Relaxed structures from a DFT study of interstitial H in amorphous In-Ga-Sn-Zn oxide (In:Ga:Sn:Zn = 2:1:1:2)

They can include metastable forms and reference structures, such as a clean host or a free molecule. Learned potentials proposed many of the starting structures, and made any amorphous part.

A periodic cell (Ga10HIn20O85Sn10Zn20, charge +1), relaxed in r2SCAN:
146
Lattice="12.1908 0 0 0 12.1908 0 0 0 12.1908" pbc="T T T"
O 6.953 10.152 0.026
O 11.872 0.394 0.365
O 8.489 7.485 0.38
Sn 3.806 1.508 0.634
O 5.545 0.493 0.659
O 8.381 2.095 0.69
O 2.002 2.711 0.724
Zn 3.384 7.195 0.677
O 5.348 7.304 0.999
In 12.042 2.34 1.095
O 3.384 5.293 1.114
O 9.757 11.119 1.091
Zn 5.485 5.285 1.209
O 11.296 6.074 1.164
In 12.088 8.159 1.432
In 8.55 9.448 1.446
H 1.985 3.281 1.535
Zn 5.784 10.972 1.487
O 2.095 8.225 1.629
Sn 2.451 10.264 1.744
O 2.837 0.086 1.795
O 8.23 4.438 1.832
O 0.418 10.211 1.926
In 8.83 6.47 2.117
O 4.431 9.819 2.291
O 10.214 8.519 2.431
In 11.263 11.771 2.358
O 10.783 3.431 2.494
O 3.812 2.477 2.666
Sn 8.663 2.599 2.671
O 7.304 10.595 2.7
O 1.366 4.263 2.765
O 0.368 1.346 2.937
In 5.408 7.95 2.933
Sn 11.785 5.21 2.995
O 5.31 4.963 3.101
O 9.783 1.023 3.244
Sn 3.256 4.888 3.153
O 7.509 7.784 3.169
Zn 2.196 1.195 3.297
O 6.911 1.605 3.25
O 0.289 7.082 3.454
O 3.523 6.919 3.638
Zn 1.939 8.034 3.731
O 10.039 6.082 3.753
Ga 7.204 11.992 3.787
O 2.322 10.055 3.923
Sn 4.931 1.666 4.14
O 5.338 11.925 4.132
In 11.262 2.183 4.374
Zn 6.617 4.484 4.444
Zn 4.314 10.268 4.427
In 10.686 8.113 4.457
O 11.571 11.431 4.451
O 8.502 3.401 4.595
O 3.075 1.169 5.025
O 11.633 4.307 4.955
O 5.328 8.406 4.984
Ga 0.891 10.533 5.021
O 2.866 4.876 5.15
Zn 7.307 7.896 5.165
O 5.611 3.037 5.348
O 7.62 5.856 5.353
O 0.191 8.903 5.428
O 7.979 12.13 5.416
In 9.637 5.086 5.552
O 9.398 9.43 5.575
In 9.898 11.494 5.665
In 4.062 6.767 5.756
O 10.084 1.583 6.051
In 7.866 1.939 6.136
O 0.457 2.057 6.069
In 1.231 4.117 6.185
O 4.013 10.596 6.314
O 10.605 7.015 6.443
O 2.518 8.034 6.478
O 1.297 11.362 6.621
Sn 2.099 1.066 6.842
Zn 4.528 3.579 6.941
O 5.068 5.417 6.86
O 5.991 0.948 7.008
In 0.514 7.603 7.04
O 7.403 7.841 7.162
O 2.677 2.986 7.326
In 7.073 5.645 7.385
Ga 4.924 11.783 7.375
Ga 11.286 1.554 7.492
In 9.367 8.553 7.513
O 7.217 3.332 7.605
O 9.264 4.932 7.621
O 0.558 5.548 7.571
Sn 3.421 9.345 7.752
O 10.593 11.819 7.755
O 3.472 0.496 8.221
O 4.648 7.819 8.217
O 8.341 1.269 8.343
Zn 10.771 5.767 8.376
O 11.636 8.921 8.399
O 0.691 1.065 8.51
Zn 6.389 8.909 8.476
In 0.301 11.019 8.503
O 8.337 10.157 8.609
Ga 6.436 1.75 8.664
O 10.864 2.866 8.711
O 4.98 10.433 8.726
Ga 9.005 11.854 8.839
O 4.92 2.946 8.933
In 8.867 3.398 9.072
O 2.125 9.99 9.123
O 9.511 7.356 9.317
Zn 3.079 2.323 9.372
O 6.852 5.431 9.403
Zn 1.329 5.509 9.442
O 2.066 7.304 9.375
Ga 3.887 6.997 9.67
O 6.051 0.43 9.949
Zn 0.162 2.697 9.948
O 1.83 3.74 10.064
O 11.695 6.128 10.088
Zn 4.247 11.884 10.063
Sn 11.153 8.152 10.239
O 6.829 8.263 10.258
Sn 5.651 4.128 10.402
O 4.08 5.389 10.435
O 7.318 2.79 10.507
O 12.045 11.136 10.479
Zn 8.124 9.755 10.61
In 8.006 6.577 10.738
O 9.038 12.024 10.702
Ga 2.086 8.982 10.759
O 2.964 0.863 11.01
O 9.212 4.733 10.966
O 3.802 8.193 11.143
O 9.992 9.463 11.186
O 0.47 8.359 11.525
Zn 1.299 11.989 11.507
In 7.277 0.757 11.613
O 11.568 3.28 11.584
Ga 10.573 11.323 11.619
Zn 2.852 4.232 11.7
Zn 11.057 5.105 11.682
O 4.551 3.112 11.846
Zn 5.727 8.624 11.804
O 2.479 10.44 11.903
O 6.654 4.987 11.966
Ga 8.123 3.809 12.183

A periodic cell (Ga10HIn20O85Sn10Zn20, charge +1), relaxed in HSE06:
146
Lattice="12.1908 0 0 0 12.1908 0 0 0 12.1908" pbc="T T T"
Ga 8.125 3.83 0.012
O 6.971 10.091 0.046
O 11.874 0.405 0.377
O 8.489 7.466 0.391
O 5.556 0.468 0.613
Sn 3.823 1.485 0.629
O 8.357 2.114 0.698
O 2.017 2.707 0.74
Zn 3.378 7.207 0.689
O 5.338 7.281 1.039
In 12.062 2.344 1.105
O 3.35 5.304 1.121
O 9.791 11.099 1.091
Zn 5.446 5.261 1.223
O 11.32 6.077 1.161
In 12.076 8.152 1.43
In 8.57 9.453 1.438
H 2.025 3.272 1.545
Zn 5.808 10.96 1.469
O 2.078 8.226 1.639
O 2.805 0.055 1.739
Sn 2.441 10.248 1.735
O 8.235 4.438 1.854
O 0.413 10.196 1.936
In 8.79 6.477 2.143
O 4.426 9.828 2.279
O 10.197 8.504 2.437
In 11.279 11.777 2.352
O 10.797 3.438 2.487
O 3.858 2.354 2.613
Sn 8.655 2.594 2.679
O 7.324 10.594 2.692
O 1.363 4.285 2.784
O 0.375 1.353 2.944
In 5.387 7.988 2.94
Sn 11.765 5.211 2.985
O 5.228 4.934 3.121
O 9.804 1.048 3.222
Sn 3.195 5 3.165
O 7.466 7.754 3.196
Zn 2.216 1.17 3.259
O 6.92 1.583 3.254
O 0.267 7.066 3.435
O 3.49 6.979 3.654
O 10.023 6.084 3.753
Zn 1.879 8.076 3.757
Ga 7.216 11.976 3.794
O 2.323 10.098 3.912
Sn 4.938 1.637 4.126
O 5.359 11.909 4.162
In 11.268 2.195 4.364
Zn 4.291 10.286 4.441
O 11.567 11.422 4.438
Zn 6.548 4.48 4.477
In 10.69 8.11 4.451
O 8.505 3.377 4.599
O 11.615 4.313 4.95
O 3.077 1.154 5.011
O 5.301 8.396 4.994
Ga 0.89 10.55 5.013
O 2.812 4.955 5.156
Zn 7.25 7.835 5.177
O 5.581 3.003 5.34
O 0.262 8.868 5.348
O 7.609 5.818 5.364
O 8.02 12.133 5.401
In 9.62 5.068 5.535
O 9.483 9.454 5.607
In 9.93 11.507 5.682
In 4.031 6.786 5.772
O 10.108 1.575 6.045
In 7.892 1.921 6.136
O 0.46 2.087 6.062
In 1.213 4.138 6.183
O 3.997 10.58 6.338
O 10.608 7.033 6.439
O 2.514 8.028 6.546
O 1.272 11.387 6.611
Sn 2.094 1.083 6.817
O 5.092 5.423 6.801
Zn 4.526 3.589 6.935
O 6.016 0.917 7.004
In 0.495 7.622 7.015
O 7.409 7.829 7.161
O 2.672 2.999 7.294
In 7.075 5.631 7.395
Ga 4.91 11.786 7.368
Ga 11.295 1.56 7.493
In 9.355 8.562 7.508
O 7.231 3.318 7.587
O 9.268 4.926 7.605
O 0.56 5.578 7.559
Sn 3.429 9.344 7.785
O 10.599 11.826 7.767
O 3.467 0.519 8.193
O 8.352 1.269 8.341
O 4.645 7.822 8.25
Zn 10.761 5.801 8.351
O 11.66 8.927 8.395
O 0.702 1.076 8.484
Zn 6.391 8.896 8.487
In 0.316 11.041 8.509
Ga 6.442 1.752 8.638
O 8.341 10.16 8.612
O 10.852 2.855 8.72
O 4.978 10.444 8.726
Ga 9.009 11.856 8.847
O 4.936 2.957 8.926
In 8.865 3.4 9.062
O 2.12 9.981 9.125
Zn 3.081 2.338 9.346
O 9.518 7.374 9.305
O 6.876 5.41 9.409
Zn 1.311 5.527 9.438
O 2.086 7.304 9.448
Ga 3.902 6.997 9.709
O 6.066 0.45 9.935
Zn 0.153 2.721 9.954
O 1.832 3.75 10.051
O 11.679 6.145 10.079
Zn 4.266 11.906 10.057
Sn 11.158 8.164 10.221
O 6.843 8.235 10.259
Sn 5.663 4.118 10.409
O 4.106 5.378 10.437
O 7.332 2.801 10.497
O 12.038 11.178 10.469
Zn 8.126 9.745 10.61
In 8.03 6.571 10.735
O 9.027 12.028 10.71
Ga 2.082 8.956 10.759
O 2.976 0.856 11.014
O 9.21 4.737 10.978
O 3.821 8.195 11.168
O 10.001 9.468 11.162
O 0.446 8.367 11.524
Zn 1.308 11.974 11.531
In 7.279 0.807 11.588
O 11.592 3.292 11.607
Ga 10.573 11.33 11.614
Zn 2.863 4.213 11.699
Zn 11.062 5.113 11.683
O 4.556 3.094 11.838
Zn 5.756 8.57 11.826
O 2.455 10.406 11.904
O 6.64 4.969 11.983

A periodic cell (Ga10HIn20O85Sn10Zn20, charge -1), relaxed in r2SCAN:
146
Lattice="12.1908 0 0 0 12.1908 0 0 0 12.1908" pbc="T T T"
O 7.121 10.082 0.181
O 8.233 7.432 0.33
O 5.525 0.324 0.402
O 11.912 0.575 0.39
Sn 3.785 1.352 0.415
O 8.411 2.174 0.605
O 2.223 2.558 0.695
Zn 3.354 7.162 0.693
O 3.417 5.249 1.126
O 11.063 6.256 1.198
O 5.287 7.311 1.202
O 9.812 11.203 1.187
In 0.219 2.569 1.253
Zn 5.452 5.31 1.298
Zn 5.761 10.94 1.414
In 12.074 8.27 1.483
O 2.093 8.268 1.648
In 8.548 9.629 1.731
H 4.802 2.288 1.755
O 8.212 4.532 1.793
Sn 2.431 10.305 1.834
O 2.9 0.13 1.891
O 0.399 10.323 1.882
In 8.841 6.573 2.089
O 10.773 3.536 2.418
O 4.411 9.969 2.401
In 11.345 11.949 2.405
O 1.176 4.462 2.493
O 10.206 8.61 2.502
Sn 8.843 2.72 2.592
O 7.141 10.74 2.818
O 7.104 1.758 3.031
Sn 11.681 5.321 3.003
O 0.35 1.475 3.052
O 5.233 4.553 3.101
O 7.542 7.964 3.12
In 5.37 8.189 3.094
O 9.832 1.069 3.246
Sn 3.037 4.87 3.169
Zn 2.212 1.288 3.359
Sn 5.172 2.352 3.491
O 0.265 7.191 3.46
O 3.621 6.865 3.569
Ga 6.995 0.023 3.792
O 3.23 2.887 3.758
O 9.994 6.181 3.798
Zn 2.019 7.956 3.762
O 2.248 9.944 3.935
O 5.154 0.357 3.989
Zn 3.874 11.138 4.368
In 11.154 2.246 4.479
In 10.704 8.164 4.537
O 11.573 11.418 4.545
O 8.898 3.333 4.612
Zn 6.299 4.845 4.703
O 11.665 4.34 4.918
O 2.324 0.202 4.968
O 5.508 8.067 5.126
Ga 0.936 10.558 5.125
O 5.933 2.961 5.235
O 2.518 5.26 5.151
Zn 7.447 7.953 5.226
O 7.905 0.001 5.354
O 7.731 5.889 5.36
In 9.708 5.096 5.593
O 0.066 8.976 5.631
O 9.239 9.387 5.59
In 9.812 11.48 5.644
In 4.011 6.771 5.838
In 7.849 2.017 6.047
O 10.051 1.464 6.152
O 0.386 2.042 6.154
In 1.241 4.034 6.186
O 4.342 10.531 6.153
O 2.483 8.127 6.301
O 5.199 5.227 6.492
O 10.579 7.011 6.511
Sn 2.05 0.889 6.821
Zn 4.708 3.308 6.807
O 1.576 10.878 6.885
O 6.041 1.001 7.029
O 2.801 2.802 7.019
In 0.592 7.515 7.123
O 7.427 7.777 7.301
Ga 5.054 11.763 7.304
In 7.12 5.609 7.38
Ga 11.292 1.422 7.553
O 7.267 3.341 7.606
O 0.388 5.369 7.551
In 9.375 8.567 7.584
Sn 3.295 9.502 7.579
O 9.303 4.872 7.677
O 10.596 11.692 7.778
O 3.537 0.416 8.114
O 4.462 7.816 8.12
O 0.727 0.826 8.414
O 8.377 1.251 8.4
Zn 10.758 5.805 8.412
Zn 6.23 8.761 8.519
O 11.6 8.855 8.475
O 4.952 10.386 8.644
In 0.289 10.864 8.59
Ga 6.488 1.751 8.686
O 8.374 10.137 8.689
O 4.928 2.934 8.809
O 10.873 2.63 8.881
Ga 9.035 11.83 8.883
O 1.887 7.073 8.951
In 8.908 3.316 9.08
O 2.155 9.873 9.232
Zn 3.15 2.209 9.329
Zn 1.275 5.309 9.369
O 6.705 5.503 9.366
O 9.529 7.335 9.367
Ga 3.632 6.994 9.566
O 6.12 0.36 9.886
O 1.838 3.564 9.969
Zn 4.327 11.767 9.975
Zn 0.098 2.755 10.126
O 11.695 6.099 10.152
Sn 5.538 4.16 10.32
O 3.92 5.361 10.317
Sn 11.179 8.114 10.316
O 6.812 8.279 10.302
O 7.254 2.814 10.432
In 8.005 6.539 10.63
O 12.057 11.12 10.573
Zn 8.177 9.725 10.673
O 2.976 0.703 10.822
O 9.073 12.002 10.754
O 9.171 4.709 10.937
Ga 2.09 9.137 10.94
O 3.532 8.013 11.119
O 10.038 9.421 11.3
In 7.315 0.814 11.558
O 4.498 2.963 11.553
O 0.512 8.347 11.573
Zn 1.266 12.081 11.559
Ga 10.601 11.348 11.714
O 11.757 3.488 11.766
Zn 2.812 4.093 11.768
Zn 10.972 5.181 11.767
O 6.508 4.959 11.95
O 2.513 10.556 12.021
Ga 8.027 3.873 12.171
Zn 6.301 8.287 12.159

A periodic cell (Ga10HIn20O85Sn10Zn20, charge -1), relaxed in HSE06:
146
Lattice="12.1908 0 0 0 12.1908 0 0 0 12.1908" pbc="T T T"
Zn 6.376 8.216 0
O 7.15 10.015 0.234
O 8.246 7.33 0.291
O 5.529 0.32 0.382
O 11.913 0.582 0.41
Sn 3.787 1.342 0.424
O 8.388 2.192 0.606
O 2.227 2.54 0.706
Zn 3.352 7.158 0.707
O 3.401 5.236 1.131
O 11.068 6.263 1.203
O 5.287 7.284 1.211
O 9.847 11.183 1.204
In 0.224 2.569 1.265
Zn 5.435 5.293 1.301
Zn 5.774 10.932 1.399
In 12.067 8.279 1.485
O 2.081 8.273 1.649
H 4.827 2.294 1.737
O 8.235 4.542 1.799
In 8.554 9.67 1.801
Sn 2.436 10.298 1.841
O 2.908 0.118 1.892
O 0.409 10.322 1.902
In 8.854 6.59 2.087
O 10.775 3.545 2.418
O 4.413 9.946 2.365
In 11.362 11.957 2.411
O 1.169 4.47 2.508
O 10.197 8.603 2.508
Sn 8.847 2.731 2.59
O 7.138 10.778 2.825
O 7.104 1.785 3.042
Sn 11.672 5.325 2.996
O 0.347 1.483 3.062
O 5.221 4.545 3.108
O 7.533 7.974 3.101
In 5.353 8.183 3.077
O 9.847 1.093 3.227
Sn 3.029 4.862 3.163
Zn 2.209 1.28 3.363
O 0.251 7.188 3.442
Sn 5.17 2.361 3.486
O 3.599 6.856 3.56
O 3.236 2.883 3.722
Zn 2.002 7.963 3.746
Ga 6.988 0.053 3.799
O 9.992 6.189 3.798
O 2.262 9.957 3.937
O 5.148 0.373 3.981
Zn 3.866 11.161 4.405
In 11.149 2.257 4.478
In 10.714 8.161 4.543
O 11.575 11.403 4.549
O 8.901 3.335 4.61
Zn 6.288 4.829 4.713
O 11.651 4.347 4.91
O 2.315 0.215 4.991
O 2.527 5.242 5.14
O 5.488 8.052 5.097
Ga 0.943 10.554 5.134
O 5.914 2.95 5.239
Zn 7.419 7.92 5.218
O 7.934 0.026 5.332
O 7.725 5.876 5.363
In 9.701 5.101 5.583
O 0.107 8.941 5.599
O 9.278 9.409 5.598
In 9.826 11.492 5.655
In 3.998 6.767 5.81
In 7.853 2.021 6.036
O 10.056 1.465 6.146
O 0.376 2.063 6.155
In 1.227 4.046 6.171
O 4.335 10.534 6.182
O 2.503 8.118 6.334
O 5.197 5.248 6.488
O 10.569 7.025 6.509
Sn 2.043 0.915 6.828
Zn 4.683 3.33 6.804
O 1.574 10.87 6.892
O 6.07 0.968 7.032
O 2.783 2.818 6.983
In 0.605 7.533 7.132
O 7.42 7.774 7.291
Ga 5.036 11.773 7.33
In 7.117 5.603 7.376
O 0.394 5.394 7.525
Ga 11.287 1.43 7.551
O 7.284 3.333 7.587
In 9.356 8.576 7.571
Sn 3.297 9.501 7.6
O 9.302 4.873 7.666
O 10.592 11.701 7.785
O 3.528 0.447 8.113
O 4.459 7.837 8.154
O 0.719 0.822 8.39
O 8.391 1.252 8.419
Zn 10.757 5.831 8.377
Zn 6.225 8.752 8.54
O 11.618 8.863 8.473
In 0.293 10.874 8.592
Ga 6.498 1.755 8.669
O 8.386 10.136 8.697
O 4.935 10.397 8.66
O 4.939 2.942 8.79
O 10.87 2.635 8.88
Ga 9.037 11.829 8.897
O 1.888 7.068 8.951
In 8.908 3.316 9.066
O 2.147 9.864 9.236
O 9.543 7.352 9.341
Zn 3.18 2.212 9.388
Zn 1.261 5.311 9.353
O 6.725 5.479 9.361
Ga 3.625 6.989 9.575
O 6.12 0.377 9.88
O 1.829 3.568 9.965
Zn 4.338 11.771 9.995
Zn 0.082 2.77 10.14
O 11.68 6.115 10.142
Sn 5.542 4.148 10.313
O 3.94 5.354 10.304
Sn 11.184 8.123 10.297
O 6.835 8.261 10.308
O 7.252 2.814 10.405
In 8.037 6.527 10.579
O 12.036 11.154 10.562
Zn 8.182 9.714 10.693
O 2.976 0.682 10.848
O 9.048 11.991 10.773
O 9.171 4.694 10.925
Ga 2.079 9.128 10.945
O 3.5 7.992 11.128
O 10.05 9.415 11.286
In 7.304 0.861 11.536
O 4.461 2.923 11.488
O 0.49 8.36 11.572
Zn 1.256 12.061 11.584
Ga 10.589 11.339 11.716
O 11.782 3.505 11.788
Zn 2.807 4.076 11.771
Zn 10.974 5.189 11.764
O 6.48 4.898 11.96
O 2.494 10.538 12.035
Ga 8.035 3.897 12.184

A periodic cell (Ga10HIn20O85Sn10Zn20, charge +1), relaxed in r2SCAN:
146
Lattice="12.1908 0 0 0 12.1908 0 0 0 12.1908" pbc="T T T"
O 6.934 10.145 0.003
O 11.915 0.516 0.357
O 8.415 7.521 0.362
Sn 3.781 1.442 0.502
O 5.551 0.494 0.647
O 2.132 2.557 0.575
Zn 3.39 7.197 0.641
O 8.379 2.131 0.696
O 2.906 5.335 1.038
O 5.317 7.172 0.998
O 9.777 11.217 1.075
In 0.145 2.49 1.184
O 11.183 6.152 1.216
H 1.965 5.231 1.31
Zn 5.987 5.301 1.399
In 12.059 8.229 1.442
In 8.585 9.531 1.351
Zn 5.779 10.969 1.48
O 2.084 8.228 1.603
Sn 2.446 10.269 1.737
O 2.934 0.069 1.84
O 8.159 4.508 1.824
O 0.411 10.264 1.921
In 8.893 6.557 2.097
O 4.439 9.775 2.264
In 11.291 11.883 2.327
O 10.16 8.559 2.423
O 10.756 3.471 2.527
Sn 8.683 2.641 2.662
O 1.269 4.355 2.677
O 7.332 10.61 2.659
O 3.739 2.596 2.833
In 5.356 7.895 2.922
O 0.393 1.395 2.993
O 5.304 4.905 3.081
Sn 11.716 5.263 3.052
O 6.908 1.634 3.249
Sn 3.256 4.668 3.175
O 7.436 7.701 3.186
O 9.775 1.051 3.263
Zn 2.231 1.227 3.271
O 0.241 7.15 3.458
O 3.496 6.774 3.575
Zn 1.97 7.961 3.652
Ga 7.234 12.012 3.744
O 9.993 6.14 3.807
O 2.313 9.982 3.902
O 5.36 11.906 4.095
Sn 4.936 1.645 4.178
In 11.24 2.227 4.392
Zn 4.307 10.253 4.38
O 11.574 11.428 4.413
Zn 6.618 4.454 4.464
In 10.644 8.166 4.469
O 8.505 3.417 4.596
O 3.093 1.076 5.022
O 11.614 4.348 4.997
O 5.254 8.34 4.967
Ga 0.882 10.506 4.985
O 2.814 4.801 5.145
Zn 7.239 7.848 5.162
O 5.597 3.041 5.365
O 7.588 5.829 5.383
O 7.994 12.138 5.383
O 0.109 8.942 5.486
In 9.615 5.107 5.593
O 9.364 9.463 5.579
In 9.917 11.513 5.644
In 3.989 6.704 5.713
O 10.089 1.604 6.077
In 7.878 1.933 6.123
O 0.45 2.061 6.064
In 1.2 4.103 6.255
O 4.021 10.534 6.265
O 10.561 7.03 6.476
O 2.478 7.988 6.476
O 1.305 11.317 6.588
Sn 2.09 1.022 6.804
O 5.018 5.405 6.854
O 5.992 0.929 6.957
Zn 4.509 3.561 6.955
In 0.466 7.607 7.039
O 7.377 7.837 7.153
O 2.674 2.942 7.312
Ga 4.929 11.748 7.284
In 7.021 5.63 7.391
Ga 11.307 1.528 7.513
In 9.332 8.58 7.506
O 7.199 3.327 7.59
O 0.531 5.563 7.601
O 9.263 4.92 7.656
Sn 3.406 9.313 7.721
O 10.591 11.811 7.745
O 3.498 0.455 8.141
O 4.617 7.792 8.233
O 8.322 1.268 8.31
Zn 10.722 5.827 8.42
O 11.627 8.939 8.417
O 0.723 1.008 8.465
Zn 6.352 8.876 8.466
In 0.312 11.009 8.49
Ga 6.409 1.734 8.621
O 8.335 10.173 8.617
O 4.999 10.409 8.658
O 10.853 2.78 8.786
Ga 9.008 11.869 8.832
O 4.908 2.928 8.939
In 8.857 3.364 9.049
O 2.141 9.986 9.113
Zn 3.042 2.257 9.309
O 9.493 7.399 9.323
O 6.808 5.437 9.395
O 2.059 7.317 9.443
Zn 1.303 5.533 9.471
Ga 3.879 6.985 9.703
O 6.078 0.418 9.918
Zn 0.103 2.787 10.046
O 1.806 3.723 9.968
Zn 4.289 11.813 9.963
O 11.675 6.184 10.113
O 6.811 8.251 10.246
Sn 11.128 8.212 10.26
Sn 5.63 4.125 10.412
O 7.333 2.802 10.508
O 4.05 5.374 10.475
O 12.034 11.16 10.472
Zn 8.097 9.755 10.579
In 8.001 6.574 10.71
O 9.05 12.093 10.688
Ga 2.084 8.988 10.761
O 3.02 0.775 10.872
O 9.241 4.745 10.931
O 3.824 8.215 11.157
O 9.96 9.512 11.226
O 0.448 8.398 11.544
Zn 1.294 12.034 11.486
In 7.272 0.794 11.593
Zn 2.824 4.046 11.638
Ga 10.588 11.428 11.612
O 11.665 3.42 11.718
Zn 11.035 5.19 11.72
Zn 5.758 8.563 11.838
O 4.625 3.113 11.882
O 6.708 5.016 11.913
O 2.45 10.456 11.905
Ga 8.16 3.811 12.133

A periodic cell (Ga10HIn20O85Sn10Zn20, charge +1), relaxed in HSE06:
146
Lattice="12.1908 0 0 0 12.1908 0 0 0 12.1908" pbc="T T T"
O 6.939 10.092 0.027
O 11.906 0.516 0.361
O 8.423 7.506 0.368
Sn 3.775 1.405 0.45
O 5.548 0.482 0.606
O 2.148 2.532 0.6
O 8.356 2.146 0.703
Zn 3.379 7.182 0.666
O 2.915 5.315 1.048
O 5.306 7.166 1.028
O 9.804 11.181 1.079
In 0.15 2.476 1.181
O 11.18 6.166 1.227
H 1.985 5.189 1.344
Zn 5.99 5.314 1.415
In 12.049 8.239 1.444
In 8.58 9.531 1.371
Zn 5.788 10.965 1.466
O 2.075 8.238 1.602
Sn 2.442 10.268 1.735
O 2.949 0.064 1.821
O 8.168 4.514 1.833
O 0.415 10.266 1.92
In 8.894 6.566 2.11
O 4.433 9.781 2.269
In 11.295 11.884 2.323
O 10.15 8.557 2.434
O 10.772 3.485 2.526
Sn 8.681 2.648 2.663
O 1.284 4.398 2.689
O 7.338 10.64 2.654
O 3.734 2.627 2.888
In 5.342 7.907 2.933
O 0.395 1.399 2.991
Sn 11.715 5.27 3.045
O 5.295 4.912 3.098
O 9.793 1.081 3.238
Zn 2.245 1.249 3.239
Sn 3.261 4.677 3.201
O 7.415 7.685 3.189
O 6.904 1.65 3.257
O 0.226 7.153 3.439
O 3.483 6.777 3.583
Zn 1.953 7.964 3.639
Ga 7.226 12.032 3.746
O 9.996 6.147 3.814
O 2.304 9.993 3.89
O 5.36 11.928 4.112
Sn 4.926 1.655 4.196
In 11.245 2.239 4.381
Zn 4.284 10.28 4.374
O 11.561 11.409 4.398
Zn 6.609 4.44 4.479
In 10.65 8.166 4.471
O 8.517 3.406 4.596
O 3.087 1.064 5.018
O 11.611 4.356 4.989
O 5.24 8.322 4.969
Ga 0.875 10.506 4.977
O 2.805 4.822 5.161
Zn 7.205 7.805 5.168
O 5.581 3.037 5.377
O 7.595 5.806 5.401
O 8.03 12.152 5.358
O 0.143 8.914 5.453
In 9.617 5.104 5.587
O 9.413 9.469 5.604
In 3.97 6.711 5.715
In 9.934 11.511 5.653
O 10.111 1.595 6.068
In 7.912 1.923 6.124
O 0.45 2.085 6.055
In 1.19 4.116 6.249
O 4.007 10.513 6.269
O 10.561 7.037 6.488
O 2.483 7.976 6.526
O 1.283 11.33 6.572
Sn 2.077 1.03 6.783
O 5.03 5.429 6.837
O 6.015 0.9 6.939
Zn 4.489 3.593 6.949
In 0.46 7.616 7.031
O 7.377 7.825 7.156
O 2.659 2.946 7.297
Ga 4.916 11.748 7.257
In 7.023 5.619 7.397
Ga 11.309 1.525 7.513
In 9.315 8.579 7.507
O 7.219 3.31 7.575
O 9.277 4.902 7.646
O 0.54 5.58 7.589
Sn 3.414 9.31 7.738
O 10.587 11.809 7.748
O 3.497 0.469 8.103
O 8.329 1.259 8.31
O 4.609 7.804 8.273
O 0.726 0.999 8.431
Zn 10.712 5.856 8.404
O 11.652 8.936 8.42
Zn 6.351 8.864 8.478
In 0.319 11.014 8.484
Ga 6.408 1.733 8.585
O 8.338 10.167 8.625
O 4.999 10.419 8.637
O 10.841 2.754 8.801
Ga 9.008 11.862 8.84
O 4.922 2.94 8.918
In 8.854 3.362 9.041
O 2.142 9.975 9.112
Zn 3.042 2.28 9.279
O 9.498 7.41 9.321
O 6.843 5.407 9.398
Zn 1.289 5.544 9.467
O 2.067 7.314 9.497
Ga 3.881 6.986 9.736
O 6.076 0.447 9.904
Zn 4.294 11.834 9.925
O 1.804 3.73 9.974
Zn 0.086 2.822 10.058
O 11.662 6.197 10.11
Sn 11.134 8.219 10.247
O 6.819 8.225 10.252
Sn 5.64 4.115 10.405
O 7.348 2.813 10.504
O 4.074 5.363 10.465
O 12.011 11.187 10.451
Zn 8.098 9.736 10.591
In 8.015 6.565 10.713
O 9.028 12.086 10.698
O 3.004 0.76 10.849
Ga 2.081 8.973 10.769
O 9.242 4.749 10.946
O 3.824 8.209 11.187
O 9.968 9.508 11.203
O 0.428 8.41 11.546
Zn 1.277 12.009 11.486
In 7.264 0.838 11.568
Ga 10.574 11.417 11.606
O 11.696 3.447 11.744
Zn 2.832 4.031 11.65
Zn 11.033 5.205 11.73
O 4.614 3.069 11.829
O 6.691 4.994 11.92
Zn 5.768 8.525 11.85
O 2.432 10.443 11.913
Ga 8.158 3.825 12.143
